Relaxed surfaces of CrN (Fm-3m)

Miller indices refer to the conventional cell with roughly a = 4.1 Å. A slab's termination, or an adsorbate's site, needn't be the most stable one. Unless it was free, the lattice is the bulk crystal's, which may come from another functional.

A (100) slab (20 Cr and 20 N atoms), relaxed in r2SCAN+rVV10 with the first 16 atoms held:
40
Lattice="2.9731 0 0 0 5.7458 0 0 0 32.8516" pbc="T T F"
Cr 0 0.083 13.331
N 1.487 1.51 13.331
Cr 0 2.956 13.331
N 1.487 4.383 13.331
Cr 1.487 1.353 15.394
N 0 2.799 15.394
Cr 1.487 4.226 15.394
N 0 5.672 15.394
Cr 0 0.083 17.458
N 1.487 1.51 17.458
Cr 0 2.956 17.458
N 1.487 4.383 17.458
Cr 1.487 1.353 19.521
N 0 2.799 19.521
Cr 1.487 4.226 19.521
N 0 5.672 19.521
Cr 1.487 1.381 7.205
N 0 2.828 7.152
Cr 1.487 4.253 7.205
N 0 5.701 7.152
Cr 0 0.086 9.195
N 1.487 1.537 9.182
Cr 0 2.959 9.195
N 1.487 4.41 9.182
Cr 1.487 1.357 11.274
N 0 2.805 11.274
Cr 1.487 4.23 11.274
N 0 5.678 11.274
Cr 0 0.08 21.578
N 1.487 1.505 21.578
Cr 0 2.953 21.578
N 1.487 4.377 21.578
Cr 1.487 1.35 23.657
N 0 2.772 23.67
Cr 1.487 4.223 23.657
N 0 5.645 23.67
Cr 0 0.056 25.646
Cr 0 2.929 25.646
N 1.487 1.482 25.7
N 1.487 4.354 25.7
